Relaxed point defects in Cs2PtSe2 (Immm)

Each is one defect in a periodic cell, named by the atoms that it adds and removes. Nearby atoms may have rearranged, and its site needn't be the most stable one. Unless it was free, the lattice is the bulk crystal's, which may come from another functional.

One Se vacancy (Cs20Pt10Se19, charge -2), relaxed in r2SCAN+rVV10:
49
Lattice="9.5566 3.8772 5.3142 -9.5566 3.8772 5.3142 0 -7.7544 10.6283" pbc="T T T"
Cs -1.946 0.118 3.207
Cs 1.943 0.113 3.21
Se -0.002 -2.2 5.282
Se -3.932 2.207 5.311
Se 3.927 2.204 5.314
Pt -1.846 3.438 5.337
Pt 1.836 3.421 5.317
Pt -5.807 3.877 5.315
Pt 5.808 3.876 5.312
Cs -1.903 0.145 7.308
Cs 1.907 0.13 7.315
Cs -5.748 -0.035 7.369
Cs 5.751 -0.032 7.366
Cs -3.766 3.955 8.367
Cs 3.76 3.963 8.364
Cs 0.003 -3.866 8.542
Cs 0.003 3.757 8.504
Se -5.725 1.636 10.542
Se 5.728 1.64 10.534
Se -1.86 -6.144 10.575
Se 1.858 -6.141 10.588
Pt -7.647 0.045 10.605
Pt -3.826 0.007 10.628
Pt 3.83 0.009 10.625
Pt 7.647 0.043 10.601
Pt 0.001 0.054 10.629
Se -1.934 1.628 10.623
Se 1.936 1.629 10.622
Se -1.895 6.072 10.63
Se 1.897 6.073 10.635
Pt -0.001 7.721 10.615
Se -5.763 -1.583 10.664
Se -1.877 -1.571 10.654
Se 1.883 -1.571 10.657
Se 5.764 -1.584 10.662
Cs 0.001 3.859 12.706
Cs -0.011 -4.059 12.801
Cs 3.715 -3.661 12.948
Cs -3.708 -3.641 12.948
Cs -5.821 0.181 13.843
Cs 5.825 0.199 13.833
Cs 1.926 -0.156 13.981
Cs -1.923 -0.142 13.979
Se 0.003 -2.721 15.952
Se -4.223 -1.963 16.014
Se 4.257 -1.941 16.011
Se 0.002 2.288 15.961
Cs -1.932 -0.166 17.988
Cs 1.929 -0.163 17.99

One Se vacancy (Cs20Pt10Se19, charge -1, atomic moments summing to 0.8 μB), relaxed in r2SCAN+rVV10:
49
Lattice="9.5566 3.8772 5.3142 -9.5566 3.8772 5.3142 0 -7.7544 10.6283" pbc="T T T"
Cs -1.93 0.068 3.221
Cs 1.932 0.07 3.224
Se 0.001 -2.217 5.299
Se -3.849 2.239 5.321
Se 3.852 2.24 5.322
Pt -5.764 3.849 5.313
Pt -1.929 3.826 5.326
Pt 1.932 3.826 5.321
Pt 5.765 3.848 5.312
Cs -5.744 -0.013 7.372
Cs 5.746 -0.013 7.373
Cs -1.912 0.068 7.351
Cs 1.914 0.065 7.351
Cs 0.003 3.804 8.442
Cs -3.795 3.926 8.477
Cs 3.795 3.929 8.477
Cs 0.001 -3.88 8.56
Se -1.889 -6.151 10.607
Se 1.891 -6.152 10.611
Se -1.894 -1.601 10.638
Se 1.898 -1.601 10.637
Se 5.753 -1.592 10.649
Pt -7.641 0.036 10.623
Pt -3.82 0.001 10.627
Pt 0.002 0.018 10.622
Pt 3.822 0.002 10.627
Pt 7.644 0.035 10.622
Se -5.721 1.628 10.587
Se -1.916 1.614 10.621
Se 1.917 1.616 10.619
Se 5.722 1.628 10.585
Se -1.891 6.094 10.634
Se 1.894 6.094 10.637
Pt 0.001 7.732 10.628
Se -5.752 -1.593 10.65
Cs 0 3.85 12.706
Cs -0.001 -3.985 12.82
Cs -3.783 -3.808 12.788
Cs 3.78 -3.813 12.788
Cs -1.911 -0.082 13.92
Cs 1.914 -0.085 13.92
Cs -5.76 0.07 13.867
Cs 5.764 0.073 13.868
Se 0.001 -2.433 15.939
Se -3.986 -2.18 15.948
Se 3.991 -2.177 15.948
Se 0.002 2.293 15.965
Cs -1.918 -0.108 18.008
Cs 1.917 -0.109 18.009

One Cs vacancy (Cs19Pt10Se20, charge -1), relaxed in r2SCAN+rVV10:
49
Lattice="9.5566 3.8772 5.3142 -9.5566 3.8772 5.3142 0 -7.7544 10.6283" pbc="T T T"
Cs -1.559 0.015 3.208
Se 0.021 -2.323 5.349
Se -3.779 2.263 5.303
Se 0.03 2.318 5.374
Se 3.803 2.317 5.371
Cs 1.912 -0.002 7.285
Cs -1.906 -0.001 7.398
Cs 5.736 -0.004 7.395
Cs -5.75 0.073 7.405
Cs -4.17 3.89 8.519
Cs 0.012 -3.889 8.567
Cs -0.079 3.909 8.556
Cs 3.909 3.908 8.556
Se -1.901 -6.139 10.592
Se -5.711 -1.655 10.632
Se -1.881 -1.622 10.643
Se 1.914 -1.595 10.617
Se 5.711 -1.621 10.644
Pt -3.818 -0.029 10.637
Pt 0.004 0.017 10.61
Pt 3.823 0.017 10.614
Pt 7.648 -0.029 10.643
Se -1.929 1.617 10.612
Se 1.913 1.635 10.582
Se 5.758 1.614 10.615
Se -1.948 6.14 10.62
Se 1.917 6.143 10.594
Pt -7.642 -0.07 10.667
Se -5.749 1.554 10.658
Cs 0.035 -3.984 12.728
Cs 3.794 -3.984 12.731
Cs -3.791 -3.907 12.703
Cs 0.023 3.956 12.726
Cs -1.919 0.018 13.849
Cs 1.914 0.021 13.829
Cs 5.753 0.015 13.849
Cs -5.738 -0.013 13.875
Pt -5.726 -3.894 15.889
Pt -1.898 -3.852 15.947
Pt 5.729 -3.851 15.942
Se -7.642 -2.307 15.887
Se -3.824 -2.262 15.9
Se -0.009 -2.222 15.914
Se 3.839 -2.22 15.91
Se -0.015 2.222 15.946
Pt 1.917 -3.809 15.985
Cs -1.939 -0.029 18.024
Cs 1.913 -0.028 17.991
Pt 0.001 -0.019 21.206

One Pt vacancy (Cs20Pt9Se20, charge -2), loosely relaxed in r2SCAN+rVV10:
49
Lattice="9.5566 3.8772 5.3142 -9.5566 3.8772 5.3142 0 -7.7544 10.6283" pbc="T T T"
Cs -1.863 0.015 3.023
Cs 1.868 0.014 3.027
Se -0.001 -2.261 5.274
Se 7.377 2.096 5.33
Se -3.736 2.226 5.283
Se 0.001 2.226 5.309
Se 3.736 2.225 5.285
Pt -5.615 3.873 5.319
Pt -1.872 3.874 5.314
Pt 1.872 3.874 5.314
Pt 5.612 3.874 5.316
Cs -5.665 -0.107 7.396
Cs 5.661 -0.11 7.398
Cs -1.89 -0.028 7.367
Cs 1.889 -0.028 7.363
Cs -3.886 3.813 8.496
Cs 3.89 3.817 8.495
Cs -0.007 -3.978 8.633
Cs 0.001 3.98 8.582
Pt -7.661 -0.003 10.628
Pt -3.834 -0.002 10.629
Pt -0.001 -0.005 10.628
Pt 3.833 -0.003 10.627
Pt 7.66 -0.004 10.628
Se -5.764 1.603 10.557
Se -1.912 1.601 10.601
Se 1.911 1.601 10.598
Se 5.762 1.603 10.556
Se 2.176 5.974 10.644
Se -5.762 -1.608 10.699
Se -1.914 -1.608 10.657
Se 1.913 -1.609 10.657
Se 5.762 -1.609 10.701
Cs 0.001 3.971 12.623
Cs -0.004 -3.988 12.671
Cs -3.887 -3.823 12.755
Cs 3.883 -3.821 12.759
Cs -1.888 0.023 13.893
Cs 1.882 0.021 13.891
Cs -5.663 0.102 13.862
Cs 5.67 0.102 13.869
Se 0 -2.232 15.949
Se -7.381 -2.105 15.925
Se 7.378 -2.105 15.926
Se -3.737 -2.233 15.97
Se 3.736 -2.231 15.971
Se 0 2.254 15.981
Cs -1.864 -0.02 18.23
Cs 1.857 -0.021 18.226

One Pt vacancy (Cs20Pt9Se20, charge -1, atomic moments summing to 0.7 μB), loosely relaxed in r2SCAN+rVV10:
49
Lattice="9.5566 3.8772 5.3142 -9.5566 3.8772 5.3142 0 -7.7544 10.6283" pbc="T T T"
Cs -1.87 0.013 3.077
Cs 1.877 0.01 3.082
Se -0.001 -2.259 5.273
Se -3.777 2.249 5.272
Se -0.001 2.242 5.298
Se 3.778 2.249 5.273
Pt -5.698 3.872 5.314
Pt -1.893 3.875 5.313
Pt 1.891 3.872 5.314
Pt 5.697 3.873 5.314
Cs -5.664 -0.129 7.415
Cs 5.664 -0.128 7.416
Cs -1.892 -0.017 7.369
Cs 1.892 -0.016 7.367
Cs -3.879 3.779 8.504
Cs 3.882 3.786 8.504
Cs -0.002 -3.917 8.591
Cs 0.004 3.92 8.567
Se -2.16 -5.968 10.605
Se 2.161 -5.968 10.611
Se -1.915 -1.605 10.65
Se 1.914 -1.604 10.645
Pt -7.663 -0.003 10.627
Pt -3.836 -0.004 10.629
Pt 0 -0.003 10.628
Pt 3.835 -0.003 10.628
Pt 7.661 -0.003 10.629
Se -5.765 1.601 10.564
Se -1.915 1.597 10.612
Se 1.914 1.599 10.606
Se 5.764 1.603 10.563
Se -2.158 5.962 10.645
Se -5.766 -1.609 10.693
Se 5.764 -1.607 10.693
Se 2.158 5.96 10.651
Cs -0.004 -3.927 12.688
Cs 0 3.912 12.666
Cs -3.885 -3.793 12.751
Cs 3.878 -3.786 12.752
Cs -5.663 0.121 13.841
Cs 5.662 0.122 13.843
Cs -1.896 0.01 13.89
Cs 1.892 0.011 13.888
Se -3.781 -2.257 15.983
Se 3.776 -2.257 15.984
Se 0 -2.249 15.957
Se 0 2.253 15.983
Cs -1.881 -0.016 18.174
Cs 1.87 -0.02 18.179

One interstitial Se atom (Cs20Pt10Se21, charge -2), relaxed in r2SCAN+rVV10:
51
Lattice="9.5566 3.8772 5.3142 -9.5566 3.8772 5.3142 0 -7.7544 10.6283" pbc="T T T"
Cs -1.984 -0.012 3.14
Cs 1.879 0.004 3.287
Se -0.164 -2.114 5.328
Se -0.162 2.11 5.301
Se 3.845 2.115 5.314
Pt 1.842 3.638 5.276
Pt 5.847 3.634 5.27
Se -7.567 2.24 5.43
Se -3.856 2.241 5.428
Pt -9.499 3.845 5.379
Pt -1.92 3.845 5.383
Pt -5.714 3.887 5.391
Cs 1.877 -0.013 7.339
Cs 5.81 -0.007 7.335
Cs -5.711 -0.049 7.427
Cs -1.988 0.014 7.475
Cs 0.121 3.857 8.462
Cs 3.847 3.925 8.512
Cs 0.093 -3.838 8.555
Cs -3.746 3.888 8.597
Se 1.947 -1.632 10.549
Se 5.742 -1.631 10.543
Pt 3.845 -0.01 10.545
Se 1.988 1.636 10.51
Se 5.699 1.637 10.502
Pt 0.052 0.031 10.556
Pt 7.632 0.033 10.553
Se -5.708 1.754 10.624
Se -1.71 1.761 10.637
Se -1.699 5.988 10.605
Se 1.948 -6.121 10.711
Se -1.868 -1.547 10.681
Se -5.713 -1.26 10.674
Pt -7.711 0.235 10.664
Pt -3.71 0.228 10.665
Cs 0.09 -3.917 12.7
Cs 3.854 -3.855 12.692
Cs 0.117 3.885 12.79
Cs -3.503 -3.922 12.928
Cs 1.637 0.049 13.641
Cs 6.058 0.057 13.634
Cs -5.707 -0.02 13.874
Cs -1.96 0.036 13.867
Se 3.847 -2.631 15.894
Se 0.003 -2.334 15.888
Se 7.686 -2.337 15.873
Se 3.848 -0.012 15.936
Se -3.815 -2.247 16.016
Se 0.001 2.337 16
Cs -1.967 -0.041 18.008
Cs 1.645 -0.038 18.241

One interstitial Cs atom (Cs21Pt10Se20, charge +1), relaxed in r2SCAN+rVV10:
51
Lattice="9.5566 3.8772 5.3142 -9.5566 3.8772 5.3142 0 -7.7544 10.6283" pbc="T T T"
Pt -0.041 0.006 0.05
Cs 1.872 0.075 3.105
Cs -1.91 0.024 3.414
Se 3.891 2.26 5.164
Se 0.022 -2.144 5.275
Se -3.87 2.259 5.278
Se 0.044 2.26 5.274
Pt 5.77 3.885 5.368
Se 7.642 2.266 5.639
Cs 5.723 0.043 7.399
Cs -5.793 0.096 7.396
Cs -1.908 0.082 7.383
Cs 1.972 0.105 7.393
Cs 3.868 3.952 8.424
Cs 0.228 -3.36 8.554
Cs -3.958 3.586 8.561
Cs 0.134 3.592 8.559
Se 5.737 -1.486 10.541
Se 1.841 6.138 10.477
Se -1.905 -1.527 10.64
Pt -7.655 0.107 10.646
Pt -3.832 0.07 10.641
Pt 0.022 0.071 10.639
Pt 3.845 0.109 10.646
Pt 7.652 0.147 10.57
Se -1.906 1.655 10.642
Se 5.724 1.732 10.598
Se -5.782 -1.506 10.698
Se 1.973 -1.503 10.693
Se -5.752 1.68 10.702
Se 1.938 1.682 10.69
Se -1.914 -6.137 11.046
Cs -3.871 -3.852 12.649
Cs 3.877 -3.884 12.587
Cs 0.048 -3.846 12.641
Cs 0.013 3.921 12.702
Cs 7.677 -2.115 13.142
Cs -5.681 0.027 13.884
Cs -1.903 0.048 13.883
Cs 1.859 0.026 13.878
Cs 5.529 0.493 13.88
Pt -5.796 -3.9 15.813
Pt 1.969 -3.9 15.816
Se -7.704 -2.259 15.753
Se -3.87 -2.339 15.807
Se 0.04 -2.339 15.8
Se 3.874 -2.258 15.756
Se 0.01 2.392 15.831
Pt -1.914 -3.933 15.862
Cs 1.854 -0.006 17.893
Cs -1.919 -1.466 18.291

One interstitial Pt atom (Cs20Pt11Se20, charge +1, atomic moments summing to 0.8 μB), relaxed in r2SCAN+rVV10:
51
Lattice="9.5566 3.8772 5.3142 -9.5566 3.8772 5.3142 0 -7.7544 10.6283" pbc="T T T"
Pt 0.025 -0.001 0.083
Cs -1.869 0.024 3.256
Cs 1.94 0.005 3.28
Se 0.027 -2.296 5.292
Se 0.025 2.292 5.328
Se 3.847 2.272 5.311
Se -7.622 2.251 5.435
Se -3.802 2.251 5.439
Pt -5.712 3.864 5.401
Pt -1.892 3.875 5.401
Cs 1.936 -0.003 7.339
Cs 5.749 -0.009 7.341
Cs -5.714 -0.073 7.37
Cs -1.871 -0.028 7.37
Cs 0.088 -3.899 8.555
Cs -3.805 3.88 8.598
Cs 0.008 3.903 8.571
Cs 3.846 3.95 8.564
Se 1.944 -1.605 10.514
Se 5.749 -1.605 10.521
Pt 0.027 0 10.539
Pt 3.846 0.011 10.535
Pt 7.667 -0.001 10.537
Se 1.936 1.625 10.499
Se 5.756 1.623 10.498
Se -1.873 -6.135 10.63
Se -1.869 -1.619 10.623
Pt -7.643 -0.012 10.626
Pt -3.775 -0.012 10.628
Se -5.711 1.602 10.623
Se -1.89 1.583 10.61
Se -1.891 6.17 10.646
Se 1.942 -6.151 10.728
Se -5.709 -1.529 10.67
Cs 0.089 -3.86 12.695
Cs 3.852 -3.844 12.663
Cs 0.005 3.851 12.682
Cs -3.552 -3.889 12.949
Cs 1.693 0.013 13.616
Cs 6.01 0.022 13.621
Cs -5.696 -0.038 13.899
Cs -1.967 -0.02 13.869
Pt 1.912 -3.869 15.938
Pt 5.78 -3.867 15.938
Se 3.845 -2.351 15.888
Se 0.006 -2.263 15.941
Pt 3.847 -0.002 15.94
Se 0.009 2.258 15.936
Se -3.809 -2.275 16.05
Cs -1.97 0.021 18.014
Cs 1.689 -0.026 18.259

Se in place of one Cs atom (Cs19Pt10Se21, charge -1), relaxed in r2SCAN+rVV10:
50
Lattice="9.5566 3.8772 5.3142 -9.5566 3.8772 5.3142 0 -7.7544 10.6283" pbc="T T T"
Se 1.936 1.184 2.533
Cs -1.428 0.03 3.195
Pt -5.728 3.698 5.153
Se -3.725 2.204 5.25
Se 0.024 -2.355 5.412
Se 3.805 2.355 5.441
Se 0.021 2.359 5.458
Cs 1.913 0.014 7.291
Cs -1.907 0.001 7.391
Cs 5.725 -0.001 7.389
Cs -5.746 0.087 7.441
Cs -4.274 3.908 8.503
Cs 0.042 -3.919 8.603
Cs -0.13 3.843 8.592
Cs 3.963 3.842 8.583
Se -1.828 -6.203 10.544
Se 1.913 5.953 10.453
Pt -0.004 7.577 10.477
Se -1.892 -1.636 10.604
Se 1.911 -1.601 10.611
Se 5.719 -1.635 10.596
Pt -0.004 -0.001 10.621
Pt 3.828 -0.001 10.621
Se -1.946 1.592 10.644
Se 1.912 1.613 10.624
Se 5.771 1.591 10.641
Se -2.004 6.079 10.571
Se -5.71 -1.688 10.664
Pt -7.643 -0.104 10.71
Pt -3.828 -0.054 10.664
Pt 7.653 -0.055 10.665
Se -5.756 1.525 10.715
Cs -3.747 -3.97 12.67
Cs -0.007 -3.783 12.807
Cs 3.835 -3.766 12.804
Cs 0.015 3.959 12.762
Cs -1.924 -0.021 13.85
Cs -5.771 -0.043 13.91
Cs 1.911 0.024 13.855
Cs 5.756 -0.019 13.851
Se -3.907 -2.324 15.853
Pt -1.916 -3.844 15.974
Pt 5.742 -3.847 15.971
Se -0.026 -2.201 15.995
Se 3.853 -2.201 15.991
Se -0.02 2.188 15.99
Pt 1.914 -3.78 16.062
Se -7.645 -2.57 16.095
Cs -1.985 -0.092 17.988
Cs 1.913 -0.053 17.991

Se in place of one Cs atom (Cs19Pt10Se21, charge -3), relaxed in r2SCAN+rVV10:
50
Lattice="9.5566 3.8772 5.3142 -9.5566 3.8772 5.3142 0 -7.7544 10.6283" pbc="T T T"
Cs -1.458 0.056 3.24
Se 1.915 -0.423 3.417
Se -3.75 2.298 5.299
Se 7.58 2.302 5.305
Se -0.049 -2.388 5.359
Se -0.011 2.382 5.428
Se 3.844 2.382 5.42
Cs 1.917 -0.007 7.119
Cs 5.773 -0.023 7.444
Cs -5.837 0.39 7.44
Cs -1.948 -0.018 7.455
Cs -4.271 3.919 8.549
Cs 0.034 -3.885 8.553
Cs -0.164 3.891 8.597
Cs 3.992 3.891 8.585
Se 1.918 6.138 10.282
Se -1.861 -6.097 10.571
Se -5.714 -1.677 10.633
Se 1.914 -1.599 10.58
Pt 0.022 0.014 10.613
Pt 3.802 0.017 10.614
Se 1.911 1.668 10.56
Se -1.776 -1.704 10.692
Se 5.602 -1.701 10.693
Pt -7.646 -0.091 10.692
Se -5.686 1.488 10.663
Se -1.923 1.589 10.702
Se 5.747 1.592 10.698
Pt -3.783 -0.12 10.75
Pt 7.606 -0.119 10.752
Cs -3.769 -3.889 12.694
Cs 0.102 -4.133 12.775
Cs 3.727 -4.139 12.772
Cs 0.111 4.298 12.759
Cs 1.91 0.091 13.773
Cs -5.756 -0.011 13.859
Cs -1.929 0.027 13.864
Cs 5.76 0.026 13.866
Se -7.641 -2.314 15.68
Pt -5.729 -3.893 15.765
Se -3.863 -2.221 15.88
Se -0.001 -2.182 15.888
Se 3.83 -2.179 15.886
Pt -1.908 -3.779 15.966
Pt 1.916 -3.78 16.017
Pt 5.738 -3.775 15.967
Se -0.02 2.2 15.954
Cs 1.913 -0.013 17.858
Cs -1.965 -0.011 18.011
Pt 0.005 -0.016 21.084

Se in place of one Cs atom (Cs19Pt10Se21, charge -2, atomic moments summing to 0.6 μB), loosely relaxed in r2SCAN+rVV10:
50
Lattice="9.5566 3.8772 5.3142 -9.5566 3.8772 5.3142 0 -7.7544 10.6283" pbc="T T T"
Cs -1.53 0.028 3.263
Se -3.776 2.292 5.33
Se 7.606 2.293 5.329
Se 0.009 2.344 5.449
Se -0.023 -2.345 5.457
Se 3.824 2.342 5.452
Cs 1.913 0.001 7.231
Cs -1.95 0.011 7.44
Cs 5.774 0.011 7.439
Cs -5.808 0.293 7.458
Se -7.629 3.355 8.072
Cs -0.008 -3.876 8.598
Cs -4.172 3.894 8.581
Cs -0.131 3.92 8.586
Cs 3.967 3.923 8.585
Se 1.915 6.175 10.307
Se -1.897 -6.116 10.598
Se -5.708 -1.643 10.632
Se 1.912 -1.597 10.611
Pt 0.012 0.02 10.618
Pt 3.81 0.022 10.617
Se 1.91 1.655 10.57
Se -1.85 -1.639 10.686
Se 5.671 -1.64 10.687
Pt -7.645 -0.061 10.725
Pt 7.621 -0.052 10.708
Pt -3.798 -0.049 10.705
Se -1.92 1.616 10.674
Se 5.746 1.615 10.671
Se -5.712 1.535 10.766
Cs -3.79 -3.901 12.727
Cs 0.087 -4.154 12.769
Cs 3.732 -4.183 12.774
Cs 0.08 4.182 12.778
Cs 1.913 0.058 13.794
Cs -5.721 -0.002 13.908
Cs -1.918 0.033 13.869
Cs 5.746 0.029 13.87
Se -7.644 -2.281 15.623
Pt -5.735 -3.871 15.79
Se -3.831 -2.24 15.913
Se -0.007 -2.21 15.888
Se 3.836 -2.21 15.885
Pt -1.904 -3.82 15.975
Pt 1.916 -3.8 16.019
Pt 5.733 -3.82 15.973
Se -0.023 2.231 15.952
Cs 1.912 -0.006 17.842
Cs -1.946 -0.018 18.044
Pt 0.007 0.007 21.101

Se in place of one Cs atom (Cs19Pt10Se21, charge -4, atomic moments summing to 0.7 μB), loosely relaxed in r2SCAN+rVV10:
50
Lattice="9.5566 3.8772 5.3142 -9.5566 3.8772 5.3142 0 -7.7544 10.6283" pbc="T T T"
Cs -1.458 0.054 3.225
Se 1.916 -0.414 3.382
Se -3.741 2.289 5.306
Se 7.576 2.296 5.309
Se -0.071 -2.376 5.371
Se -0.04 2.367 5.442
Se 3.871 2.368 5.438
Cs 1.918 -0.003 7.093
Cs -5.842 0.406 7.45
Cs -1.955 -0.021 7.464
Cs 5.782 -0.022 7.46
Cs 0.021 -3.889 8.544
Cs -4.271 3.921 8.531
Cs -0.169 3.894 8.585
Cs 4 3.898 8.576
Se 1.914 6.116 10.263
Se -1.866 -6.087 10.576
Se -5.698 -1.689 10.63
Se 1.914 -1.619 10.591
Pt 0.03 0.014 10.614
Pt 3.795 0.015 10.614
Se 1.912 1.682 10.561
Se -1.781 -1.71 10.695
Se 5.607 -1.709 10.693
Pt -7.647 -0.088 10.692
Pt -3.78 -0.121 10.747
Se -5.662 1.5 10.671
Se -1.929 1.595 10.691
Se 5.752 1.596 10.689
Pt 7.606 -0.12 10.75
Cs -3.765 -3.891 12.721
Cs 3.729 -4.155 12.79
Cs 0.099 -4.148 12.794
Cs 0.111 4.311 12.77
Cs -5.746 -0.015 13.849
Cs -1.94 0.026 13.844
Cs 5.772 0.029 13.846
Cs 1.911 0.083 13.776
Se -7.64 -2.289 15.67
Pt -5.741 -3.897 15.755
Se -3.862 -2.213 15.886
Se -0.023 -2.165 15.893
Se 3.85 -2.163 15.887
Se -0.035 2.186 15.948
Pt -1.911 -3.775 15.973
Pt 1.915 -3.782 16.028
Pt 5.741 -3.772 15.974
Cs 1.914 -0.012 17.856
Cs -1.968 -0.013 18.037
Pt 0.017 -0.014 21.076

Se in place of one Pt atom (Cs20Pt9Se21, charge -2), loosely relaxed in r2SCAN+rVV10:
50
Lattice="9.5566 3.8772 5.3142 -9.5566 3.8772 5.3142 0 -7.7544 10.6283" pbc="T T T"
Cs -1.84 -0.003 2.963
Cs 1.846 -0.003 2.962
Se -3.683 2.286 5.234
Se -0.001 2.253 5.203
Se 3.681 2.283 5.229
Se 0 -2.254 5.268
Se -7.007 2.102 5.334
Se 7.013 2.093 5.341
Cs -1.878 0.003 7.314
Cs 1.872 0.002 7.314
Cs -5.622 -0.208 7.434
Cs 5.614 -0.207 7.434
Cs -3.954 3.774 8.421
Cs 3.952 3.768 8.415
Cs -0.002 3.84 8.46
Cs -0.001 -3.962 8.659
Se -5.785 1.615 10.525
Se -1.938 1.638 10.548
Se 1.934 1.639 10.55
Se 5.782 1.618 10.528
Se -2.251 -5.908 10.627
Se 2.255 -5.9 10.624
Se -1.908 -1.557 10.636
Se 1.907 -1.556 10.634
Pt -7.668 0.005 10.644
Pt -3.844 0.024 10.614
Pt 3.842 0.026 10.616
Pt 7.666 0.007 10.646
Pt -0.001 0.053 10.589
Se 0.02 6.452 10.647
Se -5.768 -1.592 10.728
Se 5.768 -1.59 10.73
Cs -0.003 -3.948 12.636
Cs -0.009 3.765 12.719
Cs -3.901 -3.751 12.761
Cs 3.901 -3.747 12.761
Cs -5.647 0.143 13.862
Cs -1.869 0.091 13.872
Cs 1.87 0.087 13.871
Cs 5.648 0.141 13.866
Pt -1.837 -3.818 15.903
Pt 1.838 -3.819 15.902
Pt 5.485 -3.756 15.931
Pt -5.484 -3.747 15.928
Se 0 -2.154 15.921
Se -3.627 -2.104 15.979
Se 3.632 -2.109 15.977
Se -0.001 2.256 16.064
Cs -1.84 -0.015 18.322
Cs 1.842 -0.015 18.314

Se in place of one Pt atom (Cs20Pt9Se21, charge -1, atomic moments summing to 0.7 μB), loosely relaxed in r2SCAN+rVV10:
50
Lattice="9.5566 3.8772 5.3142 -9.5566 3.8772 5.3142 0 -7.7544 10.6283" pbc="T T T"
Cs -1.865 0.026 3.023
Cs 1.867 0.022 3.018
Se -3.711 2.277 5.218
Se 0.002 2.275 5.232
Se 3.711 2.277 5.208
Se -0.001 -2.259 5.272
Se -7.068 2.112 5.302
Se 7.073 2.114 5.308
Cs -1.874 -0.006 7.336
Cs 1.872 -0.005 7.333
Cs -5.636 -0.191 7.432
Cs 5.632 -0.189 7.431
Cs -3.95 3.743 8.416
Cs 3.949 3.738 8.411
Cs -0.001 3.884 8.506
Cs 0.001 -3.916 8.629
Se -5.784 1.616 10.524
Se -1.938 1.639 10.548
Se 1.934 1.64 10.547
Se 5.782 1.617 10.525
Se -2.235 -5.903 10.603
Se 2.236 -5.903 10.603
Se -1.906 -1.558 10.637
Se 1.906 -1.557 10.634
Pt -7.663 0.004 10.64
Pt -3.84 0.025 10.606
Pt 3.839 0.025 10.605
Pt 7.662 0.005 10.641
Pt -0.001 0.054 10.592
Se -5.766 -1.593 10.713
Se 5.766 -1.591 10.711
Se 0.007 6.488 10.899
Cs -0.003 -3.955 12.622
Cs 3.884 -3.728 12.748
Cs -3.885 -3.731 12.753
Cs -0.004 3.668 12.777
Cs -1.879 0.068 13.857
Cs 1.88 0.069 13.858
Cs -5.653 0.153 13.854
Cs 5.655 0.152 13.85
Pt -5.555 -3.772 15.883
Pt -1.857 -3.825 15.909
Pt 1.859 -3.823 15.909
Pt 5.557 -3.773 15.878
Se 0 -2.181 15.924
Se -3.684 -2.16 16.003
Se 3.686 -2.16 16.001
Se 0 2.258 16.057
Cs -1.864 0.037 18.237
Cs 1.861 0.031 18.238

Cs in place of one Se atom (Cs21Pt10Se19, charge +1), relaxed in r2SCAN+rVV10:
50
Lattice="9.5566 3.8772 5.3142 -9.5566 3.8772 5.3142 0 -7.7544 10.6283" pbc="T T T"
Cs -2.046 -0.24 3.069
Cs 2.048 -0.242 3.068
Se 0 -2.198 5.319
Se 3.571 2.345 5.329
Se -3.562 2.35 5.33
Pt -5.667 3.847 5.308
Pt 5.67 3.845 5.31
Cs 0.001 1.515 5.565
Cs -5.749 0.03 7.303
Cs 5.75 0.028 7.305
Cs -2.142 -0.44 7.615
Cs 2.142 -0.444 7.618
Cs -3.811 3.964 8.515
Cs 0.003 4.029 8.512
Cs 3.817 3.962 8.518
Cs 0 -3.951 8.606
Se -5.662 1.612 10.544
Se -1.88 1.599 10.517
Se 1.882 1.599 10.519
Se 5.663 1.613 10.547
Se -5.734 -1.568 10.62
Se 5.736 -1.567 10.619
Pt -3.796 -0.012 10.631
Pt 0.001 -0.03 10.63
Pt 3.797 -0.011 10.632
Pt -7.627 0.065 10.608
Pt 7.628 0.066 10.609
Se -1.933 6.106 10.555
Se 1.938 6.107 10.556
Pt 0.002 7.711 10.611
Se -1.898 -1.651 10.772
Se 1.9 -1.65 10.776
Cs 0 -3.859 12.748
Cs 0.001 3.829 12.686
Cs -3.803 -3.847 12.759
Cs 3.803 -3.842 12.762
Cs -1.941 0.131 13.843
Cs 1.943 0.132 13.846
Cs -5.748 0.007 13.863
Cs 5.747 0.005 13.864
Pt -1.811 -3.462 15.922
Pt 1.815 -3.465 15.918
Se -3.942 -2.161 15.941
Se 3.94 -2.167 15.946
Se 0.002 -1.917 15.901
Se -7.623 -2.333 15.97
Se 7.626 -2.335 15.97
Se 0 2.357 15.966
Cs -1.949 0.071 18.013
Cs 1.951 0.074 18.016

Cs in place of one Se atom (Cs21Pt10Se19, charge -1), loosely relaxed in r2SCAN+rVV10:
50
Lattice="9.5566 3.8772 5.3142 -9.5566 3.8772 5.3142 0 -7.7544 10.6283" pbc="T T T"
Cs -2.059 -0.164 3.051
Cs 2.063 -0.165 3.055
Se -0.001 -2.178 5.283
Se -3.803 2.267 5.344
Se 3.81 2.264 5.341
Pt -5.795 3.816 5.311
Pt 5.796 3.813 5.307
Cs -0.003 1.73 5.391
Cs -5.782 -0.032 7.313
Cs 5.784 -0.033 7.318
Cs -2.094 -0.297 7.527
Cs 2.098 -0.297 7.528
Cs -3.777 3.962 8.441
Cs 3.778 3.966 8.441
Cs 0.004 3.897 8.498
Cs 0 -3.963 8.558
Se -5.672 1.601 10.527
Se 5.672 1.601 10.525
Se -1.862 -6.199 10.603
Se 1.865 -6.199 10.607
Se -5.768 -1.59 10.642
Se 5.768 -1.591 10.64
Pt -3.811 -0.04 10.635
Pt 0 -0.025 10.637
Pt 3.811 -0.039 10.635
Pt -7.638 0.059 10.6
Pt 7.639 0.058 10.598
Se -1.906 1.575 10.574
Se 1.905 1.575 10.573
Se -1.888 6.017 10.57
Se 1.894 6.017 10.577
Pt 0.003 7.67 10.593
Se -1.884 -1.652 10.731
Se 1.885 -1.651 10.732
Cs -0.001 3.776 12.698
Cs 0 -3.923 12.757
Cs -3.772 -3.704 12.903
Cs 3.765 -3.711 12.901
Cs 5.799 0.101 13.849
Cs -5.799 0.099 13.85
Cs -1.937 -0.097 13.963
Cs 1.941 -0.098 13.964
Pt -2.041 -3.698 15.947
Pt 2.051 -3.705 15.947
Se 0.006 -2.343 15.919
Se -4.219 -2.039 16.015
Se 4.227 -2.035 16.019
Se 0.001 2.324 15.964
Cs -1.94 -0.13 17.976
Cs 1.936 -0.128 17.979
